Relaxed surfaces of Sr2S2O9H2 (P3121)

Miller indices refer to the conventional cell with roughly a = 7.2 Å, c = 13.2 Å. A slab's termination, or an adsorbate's site, needn't be the most stable one. Unless it was free, the lattice is the bulk crystal's, which may come from another functional.

A (10-10) slab (12 H, 54 O, 12 S and 12 Sr atoms), relaxed in r2SCAN with the first 39 atoms held:
90
Lattice="7.2185 0 0 0 13.1019 0 0 0 27.1995" pbc="T T F"
Sr 2.033 4.367 11.333
S 2.012 1.078 11.394
S 1.99 7.657 11.381
Sr 1.964 10.918 11.452
O 0.905 0.147 11.7
O 0.885 6.739 11.736
O 4.495 10.731 11.72
O 4.514 4.22 11.756
Sr 5.573 6.551 12.004
Sr 5.642 0 12.123
S 5.621 3.289 12.062
S 5.599 9.813 12.075
O 6.812 4.128 12.346
O 6.786 10.646 12.38
O 2.258 1.996 12.528
O 2.279 8.587 12.494
O 5.292 2.456 13.242
O 5.25 8.974 13.248
O 2.375 4.606 13.951
O 2.359 11.191 13.991
O 4.076 6.363 14.062
O 4.035 12.955 14.06
H 7.191 9.156 14.217
O 6.937 0 14.366
H 6.681 3.946 14.512
H 0.565 12.681 14.559
S 3.216 5.445 14.841
Sr 3.29 2.184 14.854
O 0.563 8.735 14.854
Sr 3.153 8.735 14.854
S 3.216 12.024 14.867
H 0.565 4.788 15.149
H 6.681 0.421 15.196
O 6.937 4.367 15.342
H 7.191 8.314 15.491
O 4.035 4.515 15.647
O 4.076 11.106 15.646
O 2.359 6.278 15.716
O 2.375 12.863 15.756
O 0.177 6.343 7.641
O 0.238 12.898 7.718
O 5.82 4.466 7.921
O 5.953 10.968 7.926
H 4.15 9.714 8.161
O 4.254 8.76 8.266
O 4.295 1.726 8.386
H 2.593 4.693 8.385
H 3.744 2.506 8.583
H 4.14 4.577 8.6
S 6.755 5.408 8.578
S 6.836 11.923 8.628
Sr 6.789 2.055 8.685
Sr 6.796 8.662 8.677
O 3.269 4.285 8.939
H 3.579 8.47 8.893
H 3.955 1.024 8.955
O 0.56 4.551 9.253
O 0.66 11.079 9.306
O 6.027 6.24 9.58
O 6.073 12.707 9.641
O 1.663 1.927 10.226
O 1.655 8.493 10.194
O 5.873 2.366 10.939
O 5.88 8.885 10.953
O 3.207 0.252 11.095
O 3.171 6.818 11.079
O 5.212 1.751 16.463
O 5.311 8.424 16.506
O 2.073 2.477 17.051
O 2.279 9.005 17.191
O 6.684 0.087 17.458
Sr 5.664 4.289 17.554
O 6.819 6.827 17.566
S 5.543 1.026 17.721
S 5.579 7.633 17.747
Sr 5.457 10.821 17.747
O 4.492 6.642 17.972
O 4.412 0.148 18.128
Sr 1.903 0.032 18.204
Sr 2.018 6.573 18.217
O 0.768 10.671 18.165
S 2.028 3.256 18.33
O 0.881 4.215 18.295
S 1.965 9.808 18.406
O 3.237 4.106 18.473
O 5.887 2.002 18.746
O 3.078 10.769 18.67
O 5.688 8.568 18.865
O 1.897 2.281 19.415
O 1.765 8.861 19.501

A (0001) slab (12 H, 54 O, 12 S and 12 Sr atoms), relaxed in r2SCAN with the first 32 atoms held:
90
Lattice="7.2185 0 0 0 12.5029 0 0 0 28.5019" pbc="T T F"
Sr 1.964 3.402 12.067
Sr 5.573 9.653 12.067
O 2.359 0.863 12.34
O 0.466 5.459 12.255
O 5.968 7.114 12.34
O 4.076 11.711 12.255
S 6.825 6.239 13.173
S 3.216 12.49 13.173
H 0.565 0.295 13.83
H 4.174 6.546 13.83
O 5.984 5.349 14.012
O 2.375 11.601 14.012
O 4.035 0.794 14.104
O 0.426 7.045 14.104
O 6.937 0.488 14.251
Sr 5.642 2.731 14.251
O 3.328 6.739 14.251
Sr 2.033 8.982 14.251
O 0.905 3.154 14.398
O 4.514 9.405 14.398
O 3.203 3.743 14.49
O 6.812 9.995 14.49
H 3.071 5.91 14.672
H 6.681 12.161 14.672
S 2.012 3.46 15.329
S 5.621 9.711 15.329
O 2.258 2.326 16.247
O 1.683 4.64 16.162
O 5.867 8.577 16.247
O 5.292 10.892 16.162
Sr 3.29 0 16.435
Sr 6.899 6.251 16.435
H 2.609 5.987 7.442
O 2.959 4.201 7.829
O 2.411 6.863 7.842
Sr 2.07 9.345 7.904
O 4.49 9.694 7.856
O 6.898 9.921 7.995
O 0.592 4.143 8.384
O 1.463 0.073 8.481
H 1.284 1.031 8.478
H 2.616 6.673 8.774
S 5.649 9.75 8.773
H 0.649 12.173 8.812
S 1.97 3.948 8.866
O 2.144 2.573 9.463
O 5.736 8.506 9.588
O 5.473 10.898 9.712
O 5.531 1.853 9.904
Sr 7.04 6.11 9.901
Sr 3.572 0.377 10.045
O 2.135 4.921 10.022
O 1.595 8.159 10.073
O 2.328 10.424 10.122
O 5.574 4.247 10.374
S 5.589 2.897 10.942
S 1.986 9.265 10.994
O 4.398 2.729 11.841
O 6.782 2.698 11.809
O 3.137 8.869 11.821
O 0.867 9.597 11.894
O 6.022 3.908 16.51
O 2.211 10.248 16.56
O 5.125 1.714 16.651
O 1.53 7.966 16.73
S 5.613 2.845 17.448
S 1.874 9.169 17.549
O 6.761 2.412 18.287
O 4.572 3.387 18.362
O 3.057 8.891 18.377
O 0.724 9.592 18.359
Sr 2.01 3.404 18.538
Sr 5.447 9.562 18.549
O 2.774 1.001 18.713
O 6.118 7.085 18.829
O 0.054 4.99 19.111
O 4.328 11.739 19.152
S 3.53 0.3 19.814
H 0.449 1.238 19.806
S 6.715 6.185 19.856
O 2.849 5.187 20.171
H 3.714 5.62 20.267
H 2.171 5.856 20.396
O 4.442 1.285 20.454
Sr 5.837 3.192 20.521
O 0.72 1.733 20.594
O 0.542 6.823 20.626
O 5.623 5.65 20.725
O 2.588 12.293 20.8
H 1.391 1.11 20.972

A (10-10) slab (12 H, 54 O, 12 S and 12 Sr atoms), relaxed in r2SCAN with the first 35 atoms held:
90
Lattice="7.2185 0 0 0 13.1019 0 0 0 29.1471" pbc="T T F"
O 2.279 8.587 11.933
O 2.258 1.996 11.968
O 5.292 2.456 12.682
O 5.25 8.974 12.688
O 2.375 4.606 13.391
O 2.359 11.191 13.431
O 4.076 6.363 13.501
O 4.035 12.955 13.5
H 7.191 9.156 13.657
O 6.937 0 13.806
H 6.681 3.946 13.951
H 0.565 12.681 13.998
Sr 3.29 2.184 14.293
S 3.216 5.445 14.281
O 0.563 8.735 14.293
Sr 3.153 8.735 14.293
S 3.216 12.024 14.306
H 6.681 0.421 14.635
H 0.565 4.788 14.588
O 6.937 4.367 14.781
H 7.191 8.314 14.93
O 4.035 4.515 15.087
O 4.076 11.106 15.086
O 2.359 6.278 15.156
O 2.375 12.863 15.196
O 5.292 1.911 15.905
O 5.25 8.495 15.899
O 2.258 2.371 16.619
O 2.279 8.882 16.654
O 6.812 0.239 16.801
O 6.786 6.824 16.767
Sr 5.642 4.367 17.024
S 5.621 1.078 17.085
S 5.599 7.657 17.072
Sr 5.573 10.918 17.143
H 0.259 4.38 8.029
O 0.09 4.409 8.973
H 6.856 3.569 9.187
O 1.914 2.04 9.621
O 1.747 8.61 9.629
O 5.695 8.89 10.335
O 5.969 2.413 10.39
O 3.093 6.757 10.526
O 3.288 0.249 10.592
S 2.104 1.134 10.754
S 1.968 7.714 10.763
O 0.941 0.201 10.921
Sr 1.902 4.382 10.891
Sr 2.013 10.917 10.945
O 4.448 4.173 11.132
O 0.789 6.853 11.065
O 4.489 10.805 11.237
Sr 5.494 6.612 11.409
S 5.594 3.305 11.499
S 5.56 9.798 11.473
Sr 5.685 0.045 11.606
O 6.804 10.593 11.698
O 6.715 4.234 11.836
O 4.513 0.163 17.414
O 0.909 4.217 17.44
O 4.491 6.751 17.436
O 0.889 10.701 17.478
S 2.027 3.299 17.748
Sr 1.963 6.521 17.694
Sr 2.04 0.004 17.839
S 2.029 9.809 17.777
O 3.213 4.136 18.012
O 3.205 10.662 18.035
O 5.877 2.008 18.211
O 5.893 8.586 18.192
O 1.692 2.456 18.924
O 1.743 8.966 18.978
O 6.094 4.704 19.539
O 5.963 11.255 19.587
O 0.67 6.354 19.847
O 0.505 12.944 19.831
H 3.598 8.953 20.246
O 3.202 13.063 20.181
Sr 6.925 2.306 20.39
S 6.85 5.519 20.537
Sr 6.817 8.825 20.451
H 4.108 12.946 20.518
S 6.717 12.105 20.551
H 2.62 12.615 20.802
O 4.28 8.675 20.873
H 4.203 7.716 20.964
O 5.966 6.483 21.223
O 5.814 13.078 21.213
O 0.251 4.553 21.463
O 0.162 11.186 21.49

A (10-12) slab (18 H, 81 O, 18 S and 18 Sr atoms), relaxed in r2SCAN with the first 52 atoms held:
135
Lattice="7.2185 0 0 0 18.1103 0 0 0 29.1379" pbc="T T F"
O 6.786 0.778 11.922
O 3.203 9.881 11.921
H 7.191 16.542 12.223
Sr 6.899 6.743 12.393
O 0.563 15.798 12.393
Sr 3.153 15.798 12.393
H 7.191 15.053 12.563
O 3.203 3.604 12.865
O 6.786 12.707 12.863
O 0.905 3.131 13.228
Sr 1.964 11.869 13.346
O 4.495 12.19 13.282
Sr 5.642 2.732 13.432
O 1.683 5.433 13.37
H 3.071 8.254 13.362
O 5.984 9.118 13.412
O 5.25 14.516 13.389
O 2.359 0.06 13.464
S 2.012 4.015 13.649
S 5.599 13.099 13.659
O 5.867 5.273 14.205
O 2.279 14.275 14.202
O 3.328 7.986 14.253
H 4.174 8.423 14.404
O 0.426 7.881 14.576
S 6.825 9.111 14.635
O 4.076 16.966 14.603
S 3.216 0.058 14.673
O 4.035 1.288 14.732
O 0.466 10.313 14.705
H 0.565 0.746 14.904
O 6.937 1.184 15.055
O 2.258 3.897 15.103
O 5.888 13.005 15.106
S 1.99 14.18 15.649
S 5.621 5.154 15.659
O 5.968 9.109 15.844
O 2.375 0.051 15.895
H 6.681 0.915 15.946
O 5.292 3.736 15.938
Sr 2.033 6.437 15.876
O 1.64 12.763 15.919
O 0.885 15.089 16.026
Sr 5.573 15.41 15.962
O 4.514 6.038 16.08
O 6.812 5.565 16.443
O 3.177 14.572 16.445
H 3.582 12.226 16.745
Sr 3.29 2.427 16.915
O 4.172 11.482 16.915
Sr 6.762 11.482 16.915
H 3.582 10.738 17.085
O 4.632 2.442 7.733
H 4.418 3.341 8.046
H 3.9 1.89 8.063
Sr 7.107 1.936 8.164
O 3.341 17.193 8.227
O 0.888 17.422 8.225
O 4.577 7.499 8.508
O 6.985 7.684 8.533
O 6.595 4.383 8.694
H 4.418 5.646 8.712
O 2.256 1.182 8.826
O 5.627 9.662 8.944
S 2.172 17.775 8.89
O 3.739 4.991 8.984
O 2.414 13.401 9.025
H 0.704 13.823 9.018
O 6.966 14.072 8.992
Sr 5.605 16.133 9.019
Sr 2.107 7.202 9.061
S 5.737 8.212 9.115
H 6.462 13.278 9.212
O 5.893 0.497 9.677
O 2.32 9.581 9.673
H 4.065 4.707 9.852
S 7.084 4.374 10.087
O 4.382 12.453 10.106
O 0.575 3.06 10.229
S 3.324 13.474 10.155
O 4.011 14.826 10.181
O 0.813 5.47 10.349
O 2.131 17.422 10.331
O 5.715 7.947 10.6
S 5.601 0.414 11.135
O 5.987 4.455 11.077
S 2.017 9.504 11.1
Sr 5.539 10.586 11.315
O 1.659 8.084 11.42
O 2.575 13.422 11.447
O 5.22 17.116 11.394
O 4.513 1.341 11.49
Sr 2.033 1.618 11.535
O 0.903 10.403 11.489
O 3.12 8.369 17.418
O 6.863 17.412 17.355
O 0.795 7.895 17.672
O 2.501 4.731 17.8
O 4.585 16.903 17.799
O 5.331 1.11 17.856
O 1.612 10.189 17.948
Sr 2.141 16.557 17.851
Sr 5.487 7.641 18.015
S 5.688 17.817 18.144
S 1.902 8.728 18.18
O 5.951 13.802 18.248
H 7.113 4.373 18.358
O 5.876 10.173 18.795
O 2.137 0.971 18.851
O 4.101 3.489 19.04
S 3.262 4.754 19.089
H 2.579 13.814 19.105
H 4.079 14.149 19.104
O 0.501 15.24 19.063
O 7.206 3.935 19.216
O 4.163 5.894 19.173
O 0.716 12.837 19.213
S 6.975 13.961 19.303
O 3.212 14.497 19.365
H 0.863 4.235 19.581
O 2.079 8.547 19.625
O 5.961 17.749 19.609
Sr 5.747 2.234 20.135
O 2.334 4.673 20.212
S 2.191 0.653 20.301
S 5.533 9.998 20.25
Sr 1.804 10.804 20.395
O 2.242 17.249 20.386
O 5.342 8.561 20.456
O 4.295 10.763 20.558
O 6.399 14.116 20.651
O 3.368 1.223 20.945
O 0.91 1.032 20.975
O 6.663 10.528 21.056
Sr 0.09 16.462 21.097

A (11-20) slab (18 H, 81 O, 18 S and 18 Sr atoms), relaxed in r2SCAN with the first 54 atoms held:
135
Lattice="12.5029 0 0 0 13.1019 0 0 0 26.82" pbc="T T F"
H 5.615 3.946 11.309
H 6.888 4.788 11.309
O 11.709 0.147 11.762
O 0.792 1.996 11.803
O 11.711 6.739 11.803
O 0.794 8.587 11.762
H 5.957 0.421 11.901
O 6.251 4.367 11.9
H 6.546 8.314 11.901
O 9.369 2.371 12.222
O 3.133 6.363 12.222
O 9.405 8.882 12.241
O 3.098 12.955 12.241
O 10.897 4.128 12.977
O 1.606 4.606 12.977
O 10.892 10.646 13.019
O 1.611 11.191 13.019
Sr 2.849 2.184 13.301
S 9.724 3.289 13.327
S 2.779 5.445 13.327
Sr 9.653 6.551 13.301
S 9.711 9.813 13.349
S 2.792 12.024 13.349
Sr 9.772 0 13.369
Sr 2.731 8.735 13.369
O 8.612 4.22 13.615
O 3.891 4.515 13.615
O 8.577 10.731 13.594
O 3.926 11.106 13.594
O 7.154 0.239 13.711
O 5.389 1.911 13.695
O 7.114 6.824 13.695
O 5.349 8.495 13.711
H 12.161 9.156 14.408
H 0.342 12.681 14.408
O 10.029 2.456 14.514
Sr 6.251 4.367 14.49
O 2.474 6.278 14.514
O 9.995 8.974 14.54
O 2.508 12.863 14.54
S 6.264 1.078 14.553
S 6.239 7.657 14.553
Sr 6.251 10.918 14.627
O 12.015 0 14.664
O 0.488 8.735 14.664
H 11.866 3.946 14.919
H 0.637 4.788 14.919
O 5.458 0.147 15.371
O 7.044 1.996 15.412
O 5.459 6.739 15.412
O 7.045 8.587 15.371
H 12.208 0.421 15.511
O 0 4.367 15.509
H 0.295 8.314 15.511
H 0.696 4.019 7.676
H 11.807 4.716 7.676
O 0 4.367 8.238
O 3.39 2.313 8.636
O 9.113 6.421 8.636
O 3.336 8.84 8.624
O 9.167 12.996 8.624
O 4.587 4.29 9.491
O 7.916 4.444 9.491
O 4.603 10.722 9.574
O 7.9 11.114 9.574
S 3.504 3.31 9.713
S 8.999 5.424 9.713
S 3.454 9.809 9.73
S 9.048 12.027 9.73
Sr 3.515 0.007 9.848
Sr 9.177 2.153 9.805
O 2.257 4.128 9.832
O 10.246 4.607 9.832
Sr 3.326 6.582 9.805
Sr 8.988 8.728 9.848
O 2.241 10.679 9.829
O 10.262 11.157 9.829
O 0.927 0.236 10.118
O 11.647 1.913 10.091
O 0.856 6.822 10.091
O 11.575 8.498 10.118
H 5.977 9.243 10.806
H 6.525 12.593 10.806
S 0.022 1.071 10.942
Sr 0 4.367 10.874
S 12.481 7.664 10.942
O 5.831 0.144 10.979
O 3.741 2.547 10.977
O 8.762 6.187 10.977
O 6.672 8.591 10.979
O 3.618 8.992 10.975
Sr 0 10.918 10.974
O 8.885 12.845 10.975
O 2.959 2.516 15.826
O 9.544 6.219 15.826
O 3.111 8.999 15.858
O 9.392 12.837 15.858
O 4.597 4.216 16.489
O 7.906 4.519 16.489
O 4.637 10.763 16.574
O 7.866 11.073 16.574
Sr 9.104 2.126 16.837
Sr 3.399 6.608 16.837
Sr 3.454 0.062 16.938
Sr 9.049 8.673 16.938
S 3.496 3.334 16.951
S 9.006 5.4 16.951
S 3.57 9.828 17.003
S 8.933 12.008 17.003
O 0.917 0.244 17.361
O 11.494 1.74 17.414
O 1.009 6.995 17.414
O 11.586 8.491 17.361
O 2.441 4.271 17.454
O 10.062 4.464 17.454
O 2.45 10.69 17.488
O 10.053 11.147 17.488
O 3.939 2.405 17.993
Sr 0 4.367 17.986
O 8.564 6.33 17.993
O 4.057 8.895 18.034
O 8.446 12.941 18.034
Sr 0 10.918 18.096
S 0.008 1.041 18.269
S 12.495 7.693 18.269
H 6.13 8.931 18.416
H 6.373 12.905 18.416
O 5.459 0.095 18.558
O 7.044 8.64 18.558
H 5.509 1.029 18.793
H 6.993 7.706 18.793
O 0.751 2.087 18.978
O 11.752 6.648 18.978
O 11.878 0.056 19.158
O 0.624 8.678 19.158

A (11-20) slab (18 H, 81 O, 18 S and 18 Sr atoms), relaxed in r2SCAN with the first 54 atoms held:
135
Lattice="12.5029 0 0 0 13.1019 0 0 0 25.9074" pbc="T T F"
O 0.792 1.996 10.89
O 11.711 6.739 10.89
H 5.957 0.421 10.989
O 6.251 4.367 10.987
H 6.546 8.314 10.989
O 9.369 2.371 11.309
O 3.133 6.363 11.309
O 9.405 8.882 11.328
O 3.098 12.955 11.328
O 10.897 4.128 12.064
O 1.606 4.606 12.064
O 10.892 10.646 12.107
O 1.611 11.191 12.107
Sr 2.849 2.184 12.388
S 9.724 3.289 12.414
S 2.779 5.445 12.414
Sr 9.653 6.551 12.388
S 9.711 9.813 12.436
S 2.792 12.024 12.436
Sr 9.772 0 12.457
Sr 2.731 8.735 12.457
O 8.612 4.22 12.703
O 3.891 4.515 12.703
O 8.577 10.731 12.681
O 3.926 11.106 12.681
O 7.154 0.239 12.799
O 5.389 1.911 12.782
O 7.114 6.824 12.782
O 5.349 8.495 12.799
H 12.161 9.156 13.495
H 0.342 12.681 13.495
S 6.264 1.078 13.64
O 10.029 2.456 13.601
Sr 6.251 4.367 13.577
O 2.474 6.278 13.601
S 6.239 7.657 13.64
O 9.995 8.974 13.627
O 2.508 12.863 13.627
Sr 6.251 10.918 13.714
O 12.015 0 13.752
O 0.488 8.735 13.752
H 11.866 3.946 14.006
H 0.637 4.788 14.006
O 5.458 0.147 14.459
O 7.044 1.996 14.499
O 5.459 6.739 14.499
O 7.045 8.587 14.459
H 12.208 0.421 14.598
O 0 4.367 14.596
H 0.295 8.314 14.598
O 3.118 2.371 14.919
O 9.385 6.363 14.919
O 3.154 8.882 14.938
O 9.349 12.955 14.938
O 3.451 2.351 7.705
O 9.052 6.383 7.705
O 3.329 8.869 7.713
O 9.174 12.967 7.713
O 4.508 4.352 8.684
O 7.995 4.383 8.684
O 4.611 10.734 8.677
O 7.891 11.102 8.677
S 3.436 3.332 8.795
O 2.159 4.116 8.825
O 10.344 4.619 8.825
S 9.066 5.402 8.795
S 3.457 9.83 8.825
S 9.046 12.006 8.825
Sr 3.527 0.033 8.923
Sr 9.22 2.123 8.868
Sr 3.283 6.612 8.868
Sr 8.975 8.701 8.923
O 2.249 10.707 8.926
O 10.254 11.129 8.926
O 11.69 1.955 9.143
O 0.813 6.78 9.143
O 0.96 0.267 9.172
O 11.543 8.467 9.172
H 5.986 9.24 9.886
H 6.517 12.596 9.886
S 0.045 1.087 9.995
Sr 0 4.367 10.043
S 12.458 7.647 9.995
Sr 0 10.918 10.043
O 5.829 0.153 10.064
O 3.602 2.562 10.064
O 8.901 6.173 10.064
O 6.674 8.582 10.064
O 3.611 9.002 10.065
O 8.892 12.835 10.065
H 5.521 4.171 10.383
H 6.982 4.563 10.383
O 11.716 0.155 10.783
O 0.787 8.58 10.783
O 4.631 4.177 15.593
O 7.872 4.558 15.593
O 4.632 10.7 15.642
O 7.871 11.136 15.642
Sr 3.479 0.017 16.033
Sr 9.084 2.177 15.951
S 3.536 3.271 16.031
S 8.966 5.464 16.031
Sr 3.419 6.558 15.951
Sr 9.024 8.718 16.033
S 3.563 9.764 16.066
S 8.94 12.073 16.066
O 0.922 0.267 16.431
O 2.421 4.183 16.427
O 10.082 4.551 16.427
O 11.581 8.468 16.431
O 11.492 1.762 16.512
O 1.011 6.972 16.512
O 2.42 10.629 16.488
O 10.083 11.207 16.488
O 3.966 2.414 17.139
Sr 0 4.367 17.074
O 8.537 6.32 17.139
O 4.029 8.873 17.142
O 8.474 12.963 17.142
Sr 0 10.918 17.153
S 0.013 1.051 17.352
S 12.49 7.684 17.352
H 6.114 9.003 17.522
H 6.389 12.834 17.522
O 5.476 0.028 17.66
H 5.657 3.893 17.654
H 6.846 4.841 17.654
O 7.027 8.707 17.66
H 5.543 0.909 18.041
H 6.959 7.825 18.041
O 0.756 2.09 18.071
O 11.747 6.645 18.071
O 11.889 0.053 18.23
O 6.251 4.367 18.246
O 0.614 8.682 18.23

A (10-13) slab (18 H, 81 O, 18 S and 18 Sr atoms), relaxed in r2SCAN with the first 61 atoms held:
135
Lattice="7.2185 0 0 3.6093 22.8776 0 0 0 27.2224" pbc="T T F"
O 6.937 7.903 11.542
O 5.867 12.08 11.517
O 5.984 16.006 11.5
O 0.885 3.589 11.663
Sr 5.573 3.917 11.663
O 6.786 19.633 11.671
H 3.582 0.641 11.802
H 7.191 21.992 11.841
O 7.782 22.755 11.821
Sr 10.372 22.755 11.821
O 3.177 3 11.971
Sr 9.183 18.716 11.979
O 4.495 19.043 11.979
O 2.375 6.627 12.142
O 2.258 10.553 12.125
O 3.328 14.729 12.1
H 4.174 15.129 12.335
H 6.681 7.464 12.362
O 7.644 14.563 12.396
S 5.599 19.86 12.529
O 5.25 21.302 12.545
S 6.825 15.757 12.697
O 5.292 10.231 12.912
S 5.621 11.676 12.919
O 7.685 16.922 13.004
O 5.968 1.991 13.341
O 9.498 20.905 13.294
Sr 9.251 12.891 13.385
O 6.812 5.584 13.454
O 4.514 12.46 13.507
Sr 3.29 8.754 13.611
O 4.514 5.048 13.716
Sr 2.033 4.617 13.837
O 6.812 11.924 13.769
O 5.968 15.516 13.882
O 5.888 19.481 13.929
O 0.466 0.586 14.219
S 5.621 5.832 14.304
O 5.292 7.277 14.31
S 6.825 1.751 14.525
O 8.859 19.084 14.678
S 9.209 20.526 14.693
O 7.644 2.945 14.826
H 4.174 2.379 14.887
H 6.681 10.044 14.86
O 3.328 2.779 15.122
O 2.258 6.955 15.097
O 2.375 10.881 15.081
O 8.104 21.342 15.243
Sr 5.573 21.67 15.243
O 3.177 14.508 15.252
H 3.582 16.867 15.421
O 4.172 17.63 15.401
Sr 6.762 17.63 15.401
H 3.582 18.394 15.382
Sr 5.573 13.591 15.56
O 8.104 13.919 15.56
O 10.396 20.753 15.551
O 5.984 1.502 15.722
O 5.867 5.428 15.706
O 6.937 9.605 15.681
H 0.606 3.784 7.502
O 1.065 4.652 7.451
O 6.97 2.222 7.927
O 9.567 17.195 7.914
O 4.502 2.27 7.965
H 7.736 5.185 8.041
O 9.723 21.028 7.966
H 8.045 21.433 8.127
O 7.089 21.691 8.182
H 6.586 20.88 8.329
Sr 3.414 4.823 8.48
Sr 2.146 0.825 8.636
S 5.762 2.552 8.707
O 4.485 19.932 8.87
O 5.75 4.045 8.979
S 3.397 20.913 9.108
S 9.085 16.891 9.234
O 8.547 15.5 9.325
O 4.061 22.244 9.383
O 2.281 3.149 9.72
O 2.329 6.799 9.693
O 7.995 17.815 9.7
O 3.3 10.665 9.929
O 5.762 1.876 10.019
Sr 5.467 17.986 10.004
O 8.118 10.255 10.096
Sr 7.141 13.831 10.22
O 2.985 17.026 10.253
O 9.869 20.594 10.352
Sr 5.652 9.757 10.523
O 4.117 5.642 10.709
S 2.073 10.938 10.697
O 9.01 12.411 10.696
S 3.175 6.79 10.907
O 3.963 8.026 11.046
O 1.641 1.337 11.098
S 1.988 2.775 11.142
H 7.856 7.639 11.411
H 2.984 15.324 11.418
O 4.07 9.371 15.8
H 3.032 2.208 15.855
H 7.817 9.965 15.89
S 9.216 14.706 16.136
O 8.872 16.167 16.115
S 3.281 10.605 16.256
O 1.84 5.017 16.393
O 4.244 11.684 16.421
S 2.066 6.504 16.512
O 6.134 19.768 16.712
Sr 5.602 7.897 16.832
O 5.856 15.857 16.799
O 3.143 0.587 16.852
Sr 7.172 3.714 17.082
O 8.071 7.083 17.115
O 3.278 6.767 17.287
O 4.519 22.754 17.338
O 2.507 10.273 17.423
Sr 9.238 22.212 17.423
O 9.463 14.303 17.51
O 1.527 2.164 17.747
S 2.017 0.748 17.851
O 7.66 18.339 17.859
S 6.797 19.55 18.046
O 5.357 13.937 18.088
S 5.554 15.388 18.206
O 7.686 20.696 18.335
O 4.344 16.08 18.701
Sr 9.031 16.403 18.666
H 4.233 20.332 19
O 3.318 20.689 18.956
O 6.718 15.705 19.065
O 5.799 19.38 19.083
O 2.439 0.441 19.185
H 9.983 20.085 19.455

A (10-12) slab (18 H, 81 O, 18 S and 18 Sr atoms), relaxed in r2SCAN with the first 84 atoms held:
135
Lattice="7.2185 0 0 0 18.1103 0 0 0 32.0505" pbc="T T F"
O 4.514 7.447 12.088
O 0.885 16.506 12.142
O 1.64 0.722 12.25
O 5.292 9.749 12.231
H 6.681 12.57 12.223
Sr 5.573 16.185 12.207
O 5.968 4.376 12.325
Sr 2.033 7.048 12.293
O 2.375 13.434 12.273
S 5.621 8.331 12.509
S 1.99 17.415 12.519
O 5.888 0.48 13.062
O 2.258 9.588 13.065
O 6.937 12.301 13.113
H 0.565 12.739 13.265
O 4.035 12.197 13.436
O 0.466 3.172 13.463
S 6.825 4.374 13.533
S 3.216 13.427 13.496
O 0.426 5.604 13.592
O 4.076 14.629 13.566
H 4.174 5.062 13.764
O 3.328 5.499 13.915
O 5.867 8.212 13.964
O 2.279 17.321 13.966
S 5.599 0.386 14.509
S 2.012 9.47 14.519
Sr 5.642 10.753 14.736
O 2.359 13.425 14.704
Sr 1.964 1.616 14.822
O 5.984 4.367 14.756
H 3.071 5.231 14.806
O 1.683 8.052 14.798
O 5.25 17.079 14.779
O 4.495 1.295 14.887
O 0.905 10.354 14.941
O 6.786 0.778 15.305
O 3.203 9.881 15.304
H 7.191 16.542 15.606
Sr 6.899 6.743 15.776
O 0.563 15.798 15.776
Sr 3.153 15.798 15.776
H 7.191 15.053 15.946
O 3.203 3.604 16.248
O 6.786 12.707 16.246
O 0.905 3.131 16.611
H 3.071 8.254 16.745
Sr 1.964 11.869 16.729
O 4.495 12.19 16.665
O 2.359 0.06 16.847
Sr 5.642 2.732 16.815
O 1.683 5.433 16.753
O 5.984 9.118 16.796
O 5.25 14.516 16.772
S 2.012 4.015 17.032
S 5.599 13.099 17.042
O 5.867 5.273 17.588
O 3.328 7.986 17.636
O 2.279 14.275 17.585
H 4.174 8.423 17.787
O 0.426 7.881 17.959
S 6.825 9.111 18.018
O 4.076 16.966 17.986
S 3.216 0.058 18.056
O 4.035 1.288 18.115
O 0.466 10.313 18.088
H 0.565 0.746 18.287
O 6.937 1.184 18.438
O 2.258 3.897 18.486
O 5.888 13.005 18.489
S 5.621 5.154 19.042
S 1.99 14.18 19.032
O 5.968 9.109 19.227
O 2.375 0.051 19.278
H 6.681 0.915 19.329
O 5.292 3.736 19.321
Sr 2.033 6.437 19.259
O 1.64 12.763 19.302
Sr 5.573 15.41 19.345
O 0.885 15.089 19.409
O 4.514 6.038 19.463
O 6.812 5.565 19.826
O 3.177 14.572 19.828
H 3.582 12.226 20.128
O 5.719 17.715 7.95
H 2.682 17.233 7.951
H 4.172 16.854 8.205
O 3.245 16.576 8.37
O 5.934 13.788 8.592
O 0.562 16.978 9.006
S 6.659 17.937 9.03
O 7.191 1.218 9.05
S 5.624 13.784 9.994
Sr 1.957 15.338 10.111
H 4.273 0.85 10.315
O 4.453 14.65 10.358
O 5.938 17.791 10.366
O 5.303 12.396 10.48
O 4.078 1.717 10.712
O 6.781 14.283 10.826
H 3.279 1.544 11.228
Sr 6.597 1.981 11.284
Sr 3.521 11.159 11.373
O 3.17 17.021 11.722
O 6.865 7.974 11.793
Sr 3.487 2.327 20.173
O 4.124 11.431 20.205
Sr 6.723 11.505 20.382
H 3.552 10.803 20.664
O 6.818 17.4 20.703
O 3.13 8.04 21.034
O 5.31 1.152 21.062
O 0.8 7.734 21.068
O 4.493 16.996 21.131
Sr 5.573 7.68 21.265
O 6.174 13.841 21.25
O 1.698 9.988 21.367
Sr 2.017 16.348 21.351
S 5.648 17.87 21.529
S 1.887 8.543 21.683
O 5.786 10.012 22.152
O 0.387 12.535 22.648
S 6.836 13.838 22.598
O 0.603 14.932 22.671
O 5.929 17.846 22.935
O 1.896 8.374 23.131
O 3.367 15.249 23.19
H 4.278 14.92 23.331
O 5.179 8.273 23.649
S 5.367 9.739 23.584
O 5.849 13.918 23.655
H 2.791 14.689 23.716
Sr 1.569 10.745 23.831
O 4.11 10.454 23.875
O 6.459 10.178 24.472
